Relaxed structures from a DFT study of these cases:
- a 2-atom W cluster on bare α-MoO3(010)
- a single W adatom on bare α-MoO3(010)
- a 3-atom W cluster on bare α-MoO3(010)
- a 4-atom W cluster on bare α-MoO3(010)
- a 5-atom W cluster on bare α-MoO3(010)
- a 6-atom W cluster on bare α-MoO3(010)

They can include metastable forms and reference structures, such as a clean host or a free molecule. Learned potentials proposed many of the starting structures, and made any amorphous part.

A slab (Mo18O54W4), relaxed in r2SCAN+rVV10 with the first 27 atoms held:
76
Lattice="11.0355 0 0 0 11.7096 0 0 0 24.7" pbc="T T F"
O 2.754 3.767 2
O 6.432 3.767 2
O 10.111 3.767 2
O 2.754 7.671 2
O 6.432 7.671 2
O 10.111 7.671 2
O 2.754 11.574 2
O 6.432 11.574 2
O 10.111 11.574 2
Mo 2.754 3.602 3.657
Mo 6.432 3.602 3.657
Mo 10.111 3.602 3.657
Mo 2.754 7.505 3.657
Mo 6.432 7.505 3.657
Mo 10.111 7.505 3.657
Mo 2.754 11.408 3.657
Mo 6.432 11.408 3.657
Mo 10.111 11.408 3.657
O 2.754 1.868 3.876
O 6.432 1.868 3.876
O 10.111 1.868 3.876
O 2.754 5.771 3.876
O 6.432 5.771 3.876
O 10.111 5.771 3.876
O 2.754 9.674 3.876
O 6.432 9.674 3.876
O 10.111 9.674 3.876
O 0.895 7.75 4.136
O 0.91 3.82 4.242
O 4.599 3.82 4.249
O 8.266 3.822 4.24
O 4.652 7.768 4.32
O 0.907 11.697 4.252
O 8.213 7.791 4.371
O 4.654 11.626 4.386
O 8.233 11.627 4.381
O 2.76 0.144 5.846
O 2.737 7.665 5.811
O 10.084 7.902 5.921
O 10.129 11.487 5.91
O 2.73 3.901 6.112
O 6.46 3.89 6.095
O 10.086 3.894 6.069
Mo 0.9 0.36 6.309
O 1.202 9.805 6.258
Mo 8.142 0.058 6.363
O 4.61 5.845 6.426
O 0.835 5.919 6.363
O 6.418 7.949 6.408
O 8.253 5.902 6.465
Mo 4.545 0.219 6.571
O 4.691 1.948 6.576
Mo 0.904 4.118 6.648
Mo 4.475 7.702 6.601
Mo 0.896 7.8 6.551
Mo 8.278 7.815 6.621
O 4.202 9.71 6.622
O 6.286 11.419 6.578
O 8.214 1.758 6.656
O 0.775 2.034 6.653
Mo 4.602 4.021 6.659
Mo 8.268 4.093 6.654
O 8.541 9.931 7.079
W 2.587 9.996 7.584
W 10.281 10.729 7.831
O 1.186 11.302 8.191
O 3.816 11.517 8.196
O 4.564 3.976 8.327
O 8.281 3.958 8.316
O 0.942 4.148 8.318
O 8.97 7.665 8.438
O 4.304 7.436 8.516
W 10.726 8.166 8.706
W 2.542 7.958 8.834
O 9.591 11.588 9.123
O 0.992 7.882 10

A slab (Mo18O54W4), relaxed in r2SCAN+rVV10 with the first 27 atoms held:
76
Lattice="11.0355 0 0 0 11.7096 0 0 0 24.7" pbc="T T F"
O 2.754 3.767 2
O 6.432 3.767 2
O 10.111 3.767 2
O 2.754 7.671 2
O 6.432 7.671 2
O 10.111 7.671 2
O 2.754 11.574 2
O 6.432 11.574 2
O 10.111 11.574 2
Mo 2.754 3.602 3.657
Mo 6.432 3.602 3.657
Mo 10.111 3.602 3.657
Mo 2.754 7.505 3.657
Mo 6.432 7.505 3.657
Mo 10.111 7.505 3.657
Mo 2.754 11.408 3.657
Mo 6.432 11.408 3.657
Mo 10.111 11.408 3.657
O 2.754 1.868 3.876
O 6.432 1.868 3.876
O 10.111 1.868 3.876
O 2.754 5.771 3.876
O 6.432 5.771 3.876
O 10.111 5.771 3.876
O 2.754 9.674 3.876
O 6.432 9.674 3.876
O 10.111 9.674 3.876
O 4.602 3.862 4.237
O 4.605 7.758 4.181
O 4.596 11.657 4.211
O 0.921 3.823 4.312
O 8.246 3.839 4.307
O 8.246 7.744 4.322
O 0.938 7.768 4.282
O 0.918 11.684 4.285
O 8.27 11.668 4.29
O 10.123 7.621 5.829
O 10.057 3.706 5.875
O 10.114 0.114 5.99
O 2.752 0.022 6.053
O 2.745 3.924 6.123
O 2.859 7.709 6.134
O 6.436 11.658 6.057
O 6.487 3.964 6.161
O 6.363 7.695 6.228
O 4.633 1.99 6.349
O 8.361 9.729 6.346
O 0.861 9.786 6.322
Mo 8.26 7.712 6.439
Mo 0.979 7.785 6.387
Mo 0.912 0.129 6.517
Mo 8.279 0.063 6.515
Mo 8.285 3.791 6.539
O 4.595 5.88 6.542
O 4.586 9.794 6.451
Mo 4.604 0.229 6.588
O 8.185 1.883 6.601
Mo 0.817 3.86 6.582
O 0.68 5.837 6.552
O 0.926 1.942 6.678
Mo 4.538 4.119 6.659
O 8.588 5.769 6.704
Mo 4.601 8.041 6.77
W 10.191 6.759 7.738
W 0.31 9.407 8.18
W 8.959 9.369 8.196
O 4.595 0.122 8.258
O 4.549 3.877 8.311
O 8.41 11.336 8.281
O 0.813 11.379 8.281
O 8.804 3.773 8.403
O 4.557 7.973 8.444
O 1.274 4.06 8.544
O 0.772 7.584 8.674
O 8.592 7.547 8.754
W 10.543 4.228 8.861

A slab (Mo18O54W4, net moment 2 μB), relaxed in r2SCAN+rVV10 with the first 27 atoms held:
76
Lattice="11.0355 0 0 0 11.7096 0 0 0 24.7" pbc="T T F"
O 2.754 3.767 2
O 6.432 3.767 2
O 10.111 3.767 2
O 2.754 7.671 2
O 6.432 7.671 2
O 10.111 7.671 2
O 2.754 11.574 2
O 6.432 11.574 2
O 10.111 11.574 2
Mo 2.754 3.602 3.657
Mo 6.432 3.602 3.657
Mo 10.111 3.602 3.657
Mo 2.754 7.505 3.657
Mo 6.432 7.505 3.657
Mo 10.111 7.505 3.657
Mo 2.754 11.408 3.657
Mo 6.432 11.408 3.657
Mo 10.111 11.408 3.657
O 2.754 1.868 3.876
O 6.432 1.868 3.876
O 10.111 1.868 3.876
O 2.754 5.771 3.876
O 6.432 5.771 3.876
O 10.111 5.771 3.876
O 2.754 9.674 3.876
O 6.432 9.674 3.876
O 10.111 9.674 3.876
O 0.929 7.788 4.132
O 8.281 3.804 4.247
O 8.277 11.642 4.243
O 0.91 11.699 4.213
O 4.584 11.659 4.227
O 8.292 7.736 4.34
O 4.575 7.763 4.312
O 4.503 3.824 4.353
O 0.97 3.872 4.356
O 6.363 3.888 5.817
O 10.13 3.631 5.909
O 6.433 7.781 5.867
O 10.269 7.941 5.948
O 2.713 7.695 6.04
O 2.728 0.102 6.073
O 10.135 0.058 6.127
O 6.399 11.625 6.085
O 8.798 5.84 6.204
O 0.834 5.92 6.206
O 4.747 5.898 6.376
Mo 8.385 7.967 6.435
O 8.124 1.853 6.519
Mo 8.285 3.722 6.451
Mo 0.799 4.205 6.47
W 6.691 5.796 6.461
Mo 4.563 8.013 6.453
O 4.479 9.752 6.505
O 1.033 9.887 6.476
O 4.595 1.967 6.582
O 0.953 2.131 6.649
Mo 4.501 3.824 6.62
Mo 0.964 8.141 6.609
O 8.26 9.716 6.568
Mo 8.243 0.034 6.694
Mo 4.581 0.103 6.683
Mo 0.92 0.322 6.686
O 2.72 4.051 6.67
W 9.324 5.381 8.074
O 0.916 0.092 8.337
O 11.002 4.683 8.306
O 8.951 7.355 8.305
O 0.89 7.823 8.258
O 5.306 7.819 8.316
O 4.602 11.664 8.345
O 8.229 11.643 8.36
O 4.992 3.926 8.533
O 8.516 3.668 8.567
W 6.973 7.04 8.618
W 6.738 4.531 8.654

A slab (Mo18O54W4, net moment 1.9 μB), relaxed in r2SCAN+rVV10 with the first 27 atoms held:
76
Lattice="11.0355 0 0 0 11.7096 0 0 0 24.7" pbc="T T F"
O 2.754 3.767 2
O 6.432 3.767 2
O 10.111 3.767 2
O 2.754 7.671 2
O 6.432 7.671 2
O 10.111 7.671 2
O 2.754 11.574 2
O 6.432 11.574 2
O 10.111 11.574 2
Mo 2.754 3.602 3.657
Mo 6.432 3.602 3.657
Mo 10.111 3.602 3.657
Mo 2.754 7.505 3.657
Mo 6.432 7.505 3.657
Mo 10.111 7.505 3.657
Mo 2.754 11.408 3.657
Mo 6.432 11.408 3.657
Mo 10.111 11.408 3.657
O 2.754 1.868 3.876
O 6.432 1.868 3.876
O 10.111 1.868 3.876
O 2.754 5.771 3.876
O 6.432 5.771 3.876
O 10.111 5.771 3.876
O 2.754 9.674 3.876
O 6.432 9.674 3.876
O 10.111 9.674 3.876
O 0.897 7.751 4.131
O 0.912 3.821 4.242
O 8.265 3.822 4.24
O 4.599 3.821 4.251
O 4.653 7.77 4.326
O 0.91 11.698 4.253
O 8.211 7.792 4.372
O 4.655 11.629 4.388
O 8.232 11.627 4.384
O 2.734 7.663 5.814
O 2.76 0.139 5.853
O 10.087 7.901 5.917
O 10.129 11.489 5.901
O 2.731 3.899 6.109
O 6.458 3.892 6.093
O 10.085 3.894 6.063
Mo 0.9 0.353 6.31
O 1.193 9.801 6.26
Mo 8.146 0.056 6.367
O 4.614 5.841 6.425
O 0.836 5.914 6.364
O 6.425 7.94 6.418
O 8.252 5.9 6.461
Mo 4.549 0.215 6.58
O 4.696 1.945 6.579
O 0.774 2.029 6.641
Mo 0.902 4.113 6.645
Mo 4.474 7.702 6.601
Mo 0.894 7.794 6.553
Mo 8.281 7.812 6.624
O 4.202 9.709 6.622
O 6.289 11.412 6.589
O 8.215 1.757 6.655
Mo 4.6 4.019 6.656
Mo 8.268 4.091 6.65
O 8.546 9.921 7.079
W 2.588 9.991 7.584
W 10.283 10.718 7.826
O 1.191 11.298 8.188
O 3.82 11.513 8.203
O 4.554 3.973 8.325
O 8.281 3.957 8.313
O 0.944 4.138 8.316
O 8.976 7.661 8.44
O 4.31 7.439 8.522
W 10.734 8.156 8.709
W 2.55 7.956 8.839
O 9.602 11.579 9.12
O 1 7.877 10.004

A slab (Mo18O54W4), relaxed in PBEsol with the first 27 atoms held:
76
Lattice="11.0355 0 0 0 11.7096 0 0 0 24.7" pbc="T T F"
O 2.754 3.767 2
O 6.432 3.767 2
O 10.111 3.767 2
O 2.754 7.671 2
O 6.432 7.671 2
O 10.111 7.671 2
O 2.754 11.574 2
O 6.432 11.574 2
O 10.111 11.574 2
Mo 2.754 3.602 3.657
Mo 6.432 3.602 3.657
Mo 10.111 3.602 3.657
Mo 2.754 7.505 3.657
Mo 6.432 7.505 3.657
Mo 10.111 7.505 3.657
Mo 2.754 11.408 3.657
Mo 6.432 11.408 3.657
Mo 10.111 11.408 3.657
O 2.754 1.868 3.876
O 6.432 1.868 3.876
O 10.111 1.868 3.876
O 2.754 5.771 3.876
O 6.432 5.771 3.876
O 10.111 5.771 3.876
O 2.754 9.674 3.876
O 6.432 9.674 3.876
O 10.111 9.674 3.876
O 4.594 3.844 4.247
O 4.597 7.754 4.2
O 4.592 11.648 4.212
O 0.923 3.821 4.329
O 8.251 3.83 4.293
O 8.252 7.73 4.277
O 0.937 7.754 4.254
O 0.915 11.688 4.291
O 8.271 11.675 4.288
O 10.12 7.835 5.746
O 10.068 3.686 5.837
O 10.11 0.105 5.97
O 2.732 0.036 6.078
O 2.788 7.704 6.137
O 6.453 11.695 6.074
O 2.689 3.95 6.199
O 6.541 3.967 6.229
O 6.425 7.69 6.178
O 0.832 9.764 6.342
O 4.609 1.996 6.397
Mo 0.914 7.717 6.366
Mo 8.31 7.666 6.401
O 8.37 9.728 6.356
O 4.59 9.752 6.431
Mo 0.899 0.095 6.526
Mo 8.283 0.051 6.522
O 4.6 5.866 6.481
Mo 4.595 0.183 6.594
Mo 0.796 3.817 6.599
Mo 8.336 3.774 6.599
O 0.522 5.819 6.603
O 0.899 1.931 6.707
O 8.232 1.885 6.663
Mo 4.553 4.063 6.666
O 8.711 5.772 6.691
Mo 4.607 7.965 6.704
W 10.181 6.646 8.006
W 0.336 9.323 8.162
W 8.915 9.298 8.166
O 4.592 0.059 8.263
O 4.566 3.908 8.329
O 0.793 11.287 8.29
O 8.424 11.257 8.289
O 4.589 7.892 8.379
O 8.65 3.865 8.499
O 1.105 4.037 8.548
O 0.912 7.482 8.525
O 8.41 7.448 8.568
W 10.389 4.337 8.939

A slab (Mo18O54W4), relaxed in rev-vdW-DF2 with the first 27 atoms held:
76
Lattice="11.0355 0 0 0 11.7096 0 0 0 24.7" pbc="T T F"
O 2.754 3.767 2
O 6.432 3.767 2
O 10.111 3.767 2
O 2.754 7.671 2
O 6.432 7.671 2
O 10.111 7.671 2
O 2.754 11.574 2
O 6.432 11.574 2
O 10.111 11.574 2
Mo 2.754 3.602 3.657
Mo 6.432 3.602 3.657
Mo 10.111 3.602 3.657
Mo 2.754 7.505 3.657
Mo 6.432 7.505 3.657
Mo 10.111 7.505 3.657
Mo 2.754 11.408 3.657
Mo 6.432 11.408 3.657
Mo 10.111 11.408 3.657
O 2.754 1.868 3.876
O 6.432 1.868 3.876
O 10.111 1.868 3.876
O 2.754 5.771 3.876
O 6.432 5.771 3.876
O 10.111 5.771 3.876
O 2.754 9.674 3.876
O 6.432 9.674 3.876
O 10.111 9.674 3.876
O 4.597 7.763 4.212
O 4.592 11.659 4.226
O 0.926 3.832 4.331
O 8.25 3.841 4.296
O 4.594 3.857 4.264
O 8.249 7.737 4.296
O 0.94 7.758 4.276
O 0.917 11.694 4.298
O 8.27 11.682 4.297
O 10.12 7.846 5.763
O 10.069 3.675 5.87
O 10.111 0.103 5.999
O 2.735 0.032 6.109
O 6.451 11.687 6.104
O 2.687 3.955 6.243
O 2.788 7.695 6.183
O 6.424 7.683 6.228
O 6.541 3.978 6.275
O 4.607 2 6.438
Mo 0.909 7.714 6.413
Mo 8.315 7.665 6.448
O 8.368 9.73 6.408
O 0.835 9.765 6.393
O 4.599 5.868 6.543
O 4.589 9.75 6.481
Mo 8.283 0.05 6.571
Mo 0.902 0.091 6.576
Mo 4.597 0.174 6.654
O 8.222 1.886 6.713
Mo 0.798 3.816 6.652
Mo 8.34 3.775 6.654
Mo 4.556 4.053 6.739
O 0.503 5.815 6.655
O 8.727 5.77 6.744
O 0.907 1.929 6.755
Mo 4.606 7.956 6.782
W 10.181 6.637 8.087
W 0.343 9.319 8.232
W 8.911 9.295 8.236
O 4.593 0.069 8.332
O 4.561 3.902 8.41
O 0.795 11.298 8.355
O 8.426 11.27 8.351
O 4.587 7.902 8.466
O 8.636 3.855 8.57
O 1.112 4.03 8.611
O 8.398 7.437 8.641
O 0.924 7.47 8.597
W 10.386 4.31 9.022

A slab (Mo18O54W4), relaxed in PBEsol with the first 27 atoms held:
76
Lattice="11.0355 0 0 0 11.7096 0 0 0 24.7" pbc="T T F"
O 2.754 3.767 2
O 6.432 3.767 2
O 10.111 3.767 2
O 2.754 7.671 2
O 6.432 7.671 2
O 10.111 7.671 2
O 2.754 11.574 2
O 6.432 11.574 2
O 10.111 11.574 2
Mo 2.754 3.602 3.657
Mo 6.432 3.602 3.657
Mo 10.111 3.602 3.657
Mo 2.754 7.505 3.657
Mo 6.432 7.505 3.657
Mo 10.111 7.505 3.657
Mo 2.754 11.408 3.657
Mo 6.432 11.408 3.657
Mo 10.111 11.408 3.657
O 2.754 1.868 3.876
O 6.432 1.868 3.876
O 10.111 1.868 3.876
O 2.754 5.771 3.876
O 6.432 5.771 3.876
O 10.111 5.771 3.876
O 2.754 9.674 3.876
O 6.432 9.674 3.876
O 10.111 9.674 3.876
O 8.283 3.761 4.246
O 4.579 7.74 4.198
O 0.923 7.757 4.224
O 8.279 11.611 4.239
O 0.919 11.681 4.249
O 4.508 3.806 4.347
O 4.579 11.631 4.267
O 0.976 3.854 4.417
O 8.278 7.707 4.35
O 6.399 3.879 5.78
O 6.333 7.825 5.833
O 10.1 3.666 5.947
O 10.202 7.878 6.019
O 10.108 0.007 6.141
O 2.751 0.069 6.135
O 6.421 11.592 6.077
O 4.632 5.831 6.187
O 8.699 5.785 6.214
O 2.799 7.761 6.153
W 6.563 5.821 6.316
O 0.912 5.873 6.291
Mo 8.259 3.613 6.449
Mo 8.302 7.866 6.448
O 0.991 9.839 6.445
O 4.616 1.986 6.54
Mo 0.856 4.127 6.467
O 8.231 9.643 6.545
O 8.163 1.792 6.552
Mo 4.536 3.746 6.648
Mo 0.933 8.081 6.59
Mo 0.915 0.246 6.674
O 0.9 2.091 6.655
Mo 4.58 7.885 6.701
O 4.54 9.694 6.677
Mo 8.249 11.632 6.674
Mo 4.594 11.653 6.664
O 2.688 3.942 6.793
W 9.171 5.324 8.094
O 0.911 0.015 8.329
O 4.705 0.069 8.326
O 10.85 4.697 8.27
O 8.759 7.286 8.34
O 0.865 7.824 8.252
O 8.196 11.528 8.345
W 6.508 4.464 8.478
W 6.763 6.936 8.547
O 4.939 7.622 8.532
O 8.333 3.641 8.589
O 4.687 4.06 8.607

A slab (Mo18O54W4), relaxed in rev-vdW-DF2 with the first 27 atoms held:
76
Lattice="11.0355 0 0 0 11.7096 0 0 0 24.7" pbc="T T F"
O 2.754 3.767 2
O 6.432 3.767 2
O 10.111 3.767 2
O 2.754 7.671 2
O 6.432 7.671 2
O 10.111 7.671 2
O 2.754 11.574 2
O 6.432 11.574 2
O 10.111 11.574 2
Mo 2.754 3.602 3.657
Mo 6.432 3.602 3.657
Mo 10.111 3.602 3.657
Mo 2.754 7.505 3.657
Mo 6.432 7.505 3.657
Mo 10.111 7.505 3.657
Mo 2.754 11.408 3.657
Mo 6.432 11.408 3.657
Mo 10.111 11.408 3.657
O 2.754 1.868 3.876
O 6.432 1.868 3.876
O 10.111 1.868 3.876
O 2.754 5.771 3.876
O 6.432 5.771 3.876
O 10.111 5.771 3.876
O 2.754 9.674 3.876
O 6.432 9.674 3.876
O 10.111 9.674 3.876
O 4.588 7.741 4.119
O 0.919 7.767 4.241
O 8.28 11.628 4.248
O 8.281 3.773 4.253
O 4.58 11.642 4.269
O 0.917 11.688 4.263
O 4.508 3.821 4.355
O 0.98 3.856 4.435
O 8.275 7.726 4.382
O 6.408 3.908 5.806
O 6.287 7.825 5.895
O 10.091 3.666 5.968
O 10.205 7.884 6.055
O 6.415 11.58 6.109
O 10.103 0.007 6.206
O 2.766 0.07 6.194
O 2.826 7.776 6.233
O 4.619 5.834 6.251
O 8.687 5.787 6.256
O 0.899 5.867 6.337
W 6.549 5.834 6.405
O 4.634 1.997 6.55
Mo 8.258 3.603 6.488
Mo 0.857 4.101 6.524
Mo 8.302 7.869 6.496
O 0.991 9.842 6.498
O 8.139 1.785 6.58
O 8.225 9.652 6.604
O 0.902 2.096 6.706
Mo 4.539 3.754 6.717
Mo 0.94 8.065 6.656
Mo 0.92 0.215 6.754
O 4.541 9.714 6.835
Mo 8.249 11.623 6.753
Mo 4.602 11.659 6.754
O 2.698 3.952 6.881
Mo 4.586 7.892 6.886
W 9.21 5.308 8.139
O 0.86 7.823 8.327
O 0.918 0.023 8.419
O 4.716 0.151 8.417
O 10.885 4.662 8.364
O 8.797 7.283 8.393
O 8.202 11.55 8.435
O 8.358 3.607 8.629
W 6.53 4.442 8.563
O 4.705 4.019 8.692
W 6.803 6.928 8.656
O 4.971 7.622 8.719

A slab (Mo18O54W5, net moment 2 μB), relaxed in r2SCAN+rVV10 with the first 27 atoms held:
77
Lattice="11.0355 0 0 0 11.7096 0 0 0 24.7" pbc="T T F"
O 2.754 3.767 2
O 6.432 3.767 2
O 10.111 3.767 2
O 2.754 7.671 2
O 6.432 7.671 2
O 10.111 7.671 2
O 2.754 11.574 2
O 6.432 11.574 2
O 10.111 11.574 2
Mo 2.754 3.602 3.657
Mo 6.432 3.602 3.657
Mo 10.111 3.602 3.657
Mo 2.754 7.505 3.657
Mo 6.432 7.505 3.657
Mo 10.111 7.505 3.657
Mo 2.754 11.408 3.657
Mo 6.432 11.408 3.657
Mo 10.111 11.408 3.657
O 2.754 1.868 3.876
O 6.432 1.868 3.876
O 10.111 1.868 3.876
O 2.754 5.771 3.876
O 6.432 5.771 3.876
O 10.111 5.771 3.876
O 2.754 9.674 3.876
O 6.432 9.674 3.876
O 10.111 9.674 3.876
O 0.933 3.834 4.232
O 8.259 7.755 4.234
O 0.944 11.6 4.249
O 4.596 3.88 4.266
O 8.243 3.873 4.312
O 0.927 7.741 4.254
O 4.594 7.758 4.251
O 8.259 11.646 4.318
O 4.593 11.655 4.274
O 10.12 3.905 5.781
O 10.184 11.62 5.828
O 6.362 3.999 6.028
O 10.101 7.756 6.04
O 6.4 11.476 5.979
O 0.938 1.889 6.133
O 2.793 3.844 6.091
O 2.753 7.782 6.141
O 6.455 7.805 6.144
O 2.787 11.681 6.128
O 7.925 2.033 6.245
W 10.043 1.886 6.308
O 4.651 1.993 6.429
Mo 8.265 4.142 6.448
O 0.903 5.752 6.546
O 4.542 5.854 6.545
O 8.348 5.858 6.513
Mo 8.261 11.637 6.513
Mo 0.887 3.939 6.637
Mo 4.567 4.107 6.58
O 0.908 9.746 6.585
O 4.581 9.728 6.587
O 8.363 9.739 6.628
Mo 0.982 11.516 6.613
Mo 4.665 11.645 6.583
Mo 0.905 7.697 6.665
Mo 4.583 7.916 6.709
Mo 8.291 7.941 6.684
W 7.515 1.727 8.227
W 5.043 1.726 8.293
O 0.836 7.747 8.326
O 8.344 7.714 8.344
O 4.623 3.707 8.356
O 8.006 3.664 8.405
O 4.589 7.743 8.369
O 0.925 0.127 8.484
W 10.119 0.686 8.528
W 10.015 3.188 8.456
O 0.877 3.655 8.506
O 4.468 11.639 8.519
O 8.243 11.691 8.73

A slab (Mo18O54W5, net moment 2 μB), relaxed in r2SCAN+rVV10 with the first 27 atoms held:
77
Lattice="11.0355 0 0 0 11.7096 0 0 0 24.7" pbc="T T F"
O 2.754 3.767 2
O 6.432 3.767 2
O 10.111 3.767 2
O 2.754 7.671 2
O 6.432 7.671 2
O 10.111 7.671 2
O 2.754 11.574 2
O 6.432 11.574 2
O 10.111 11.574 2
Mo 2.754 3.602 3.657
Mo 6.432 3.602 3.657
Mo 10.111 3.602 3.657
Mo 2.754 7.505 3.657
Mo 6.432 7.505 3.657
Mo 10.111 7.505 3.657
Mo 2.754 11.408 3.657
Mo 6.432 11.408 3.657
Mo 10.111 11.408 3.657
O 2.754 1.868 3.876
O 6.432 1.868 3.876
O 10.111 1.868 3.876
O 2.754 5.771 3.876
O 6.432 5.771 3.876
O 10.111 5.771 3.876
O 2.754 9.674 3.876
O 6.432 9.674 3.876
O 10.111 9.674 3.876
O 0.911 11.648 4.142
O 4.607 3.843 4.214
O 0.924 3.872 4.245
O 0.914 7.74 4.239
O 8.264 3.846 4.313
O 4.607 7.758 4.255
O 8.262 7.755 4.261
O 4.683 11.67 4.388
O 8.184 11.66 4.376
O 2.732 11.609 5.861
O 10.084 11.636 5.89
O 2.772 3.857 6.01
O 10.189 4 5.965
O 6.364 3.827 6.094
O 10.121 7.633 6.111
O 2.722 7.899 6.098
O 6.479 7.92 6.191
O 0.867 2.055 6.329
Mo 0.924 0.114 6.356
O 8.331 1.938 6.439
Mo 8.282 4.017 6.426
O 8.167 5.801 6.448
O 4.596 5.911 6.405
O 4.588 9.805 6.45
Mo 0.949 4.095 6.501
O 1.039 5.864 6.531
O 0.691 9.746 6.524
Mo 4.439 0.038 6.642
O 4.592 1.788 6.601
Mo 4.597 4.125 6.616
Mo 4.6 7.951 6.642
Mo 8.108 11.679 6.576
Mo 8.296 7.745 6.731
Mo 0.902 7.872 6.661
O 8.658 9.72 6.815
O 6.426 11.529 7.083
W 10.212 10.799 7.747
W 0.366 1.754 8.263
O 8.51 3.611 8.288
O 0.871 3.718 8.277
O 4.535 3.974 8.28
O 0.873 7.832 8.342
O 4.549 7.849 8.304
W 8.881 1.741 8.384
O 8.322 7.59 8.392
O 3.51 11.51 8.373
W 1.766 11.461 9.018
W 10.316 0.149 10.044
O 8.613 1.032 10.126
O 0.942 11.132 10.684

A slab (Mo18O54W5), relaxed in r2SCAN+rVV10 with the first 27 atoms held:
77
Lattice="11.0355 0 0 0 11.7096 0 0 0 24.7" pbc="T T F"
O 2.754 3.767 2
O 6.432 3.767 2
O 10.111 3.767 2
O 2.754 7.671 2
O 6.432 7.671 2
O 10.111 7.671 2
O 2.754 11.574 2
O 6.432 11.574 2
O 10.111 11.574 2
Mo 2.754 3.602 3.657
Mo 6.432 3.602 3.657
Mo 10.111 3.602 3.657
Mo 2.754 7.505 3.657
Mo 6.432 7.505 3.657
Mo 10.111 7.505 3.657
Mo 2.754 11.408 3.657
Mo 6.432 11.408 3.657
Mo 10.111 11.408 3.657
O 2.754 1.868 3.876
O 6.432 1.868 3.876
O 10.111 1.868 3.876
O 2.754 5.771 3.876
O 6.432 5.771 3.876
O 10.111 5.771 3.876
O 2.754 9.674 3.876
O 6.432 9.674 3.876
O 10.111 9.674 3.876
O 8.273 3.868 4.141
O 0.919 3.878 4.219
O 0.917 7.768 4.218
O 0.919 11.671 4.208
O 4.555 3.856 4.293
O 4.594 7.803 4.29
O 8.277 7.777 4.269
O 8.293 11.634 4.291
O 4.592 11.65 4.304
O 6.425 3.777 5.778
O 6.516 11.698 5.867
O 10.025 3.983 6.025
O 6.467 7.934 5.965
O 2.75 0.007 6.104
O 2.796 7.812 6.063
O 10.067 7.834 6.134
O 10.087 11.614 6.078
O 2.693 3.953 6.162
O 4.556 1.916 6.431
O 0.847 1.992 6.38
O 0.884 5.923 6.413
O 4.817 5.894 6.368
O 0.935 9.779 6.39
Mo 4.681 0.1 6.534
Mo 4.57 3.833 6.481
Mo 8.129 3.88 6.478
Mo 4.628 8.023 6.469
Mo 0.944 0.214 6.605
Mo 0.827 4.132 6.607
O 8.13 5.881 6.567
Mo 8.261 7.917 6.649
Mo 0.916 8.009 6.622
O 4.641 9.812 6.59
Mo 8.286 11.665 6.568
O 8.456 1.932 6.679
O 8.234 9.757 6.764
W 5.183 5.642 8.221
O 0.886 0.092 8.273
O 0.736 3.968 8.27
O 4.748 7.568 8.251
O 0.949 7.897 8.289
O 8.125 7.44 8.42
O 4.411 0.06 8.481
O 8.029 0.423 8.534
W 7.718 5.438 8.451
W 8.282 2.588 8.611
O 4.205 4.023 8.672
W 5.924 3.015 8.793
W 6.101 0.619 8.905
O 8.818 4.192 9.501

A slab (Mo18O54W5, net moment 2 μB), relaxed in r2SCAN+rVV10 with the first 27 atoms held:
77
Lattice="11.0355 0 0 0 11.7096 0 0 0 24.7" pbc="T T F"
O 2.754 3.767 2
O 6.432 3.767 2
O 10.111 3.767 2
O 2.754 7.671 2
O 6.432 7.671 2
O 10.111 7.671 2
O 2.754 11.574 2
O 6.432 11.574 2
O 10.111 11.574 2
Mo 2.754 3.602 3.657
Mo 6.432 3.602 3.657
Mo 10.111 3.602 3.657
Mo 2.754 7.505 3.657
Mo 6.432 7.505 3.657
Mo 10.111 7.505 3.657
Mo 2.754 11.408 3.657
Mo 6.432 11.408 3.657
Mo 10.111 11.408 3.657
O 2.754 1.868 3.876
O 6.432 1.868 3.876
O 10.111 1.868 3.876
O 2.754 5.771 3.876
O 6.432 5.771 3.876
O 10.111 5.771 3.876
O 2.754 9.674 3.876
O 6.432 9.674 3.876
O 10.111 9.674 3.876
O 0.923 7.744 4.236
O 4.596 7.757 4.245
O 8.262 7.751 4.243
O 0.939 3.848 4.258
O 4.587 3.872 4.264
O 8.249 3.858 4.31
O 0.949 11.611 4.292
O 8.26 11.624 4.297
O 4.586 11.661 4.269
O 10.156 3.873 5.818
O 10.165 11.648 5.844
O 6.352 4.069 6.011
O 6.401 11.43 5.989
O 2.75 3.83 6.072
O 2.746 7.779 6.112
O 6.445 7.776 6.146
O 10.114 7.757 6.062
O 2.778 11.703 6.142
O 7.86 2 6.203
O 0.867 1.847 6.265
W 9.963 1.874 6.398
O 4.655 2.012 6.409
Mo 8.249 4.101 6.444
O 4.5 5.845 6.527
O 8.383 5.829 6.485
O 0.931 9.756 6.49
Mo 8.236 11.603 6.517
Mo 0.96 3.955 6.572
Mo 4.581 4.094 6.567
O 0.929 5.831 6.609
O 4.555 9.72 6.576
O 8.359 9.698 6.636
Mo 1.006 11.504 6.573
Mo 4.672 11.671 6.611
Mo 0.908 7.677 6.676
Mo 4.574 7.923 6.699
Mo 8.29 7.897 6.687
W 7.392 1.724 8.175
W 4.967 1.709 8.304
O 4.581 3.738 8.332
O 8.328 7.657 8.343
O 0.861 7.904 8.331
O 0.661 0.039 8.414
O 7.835 3.693 8.384
O 4.577 7.735 8.357
O 0.514 3.874 8.471
O 4.549 11.55 8.527
W 9.886 0.671 8.613
W 9.803 3.166 8.554
O 8.034 11.612 8.659
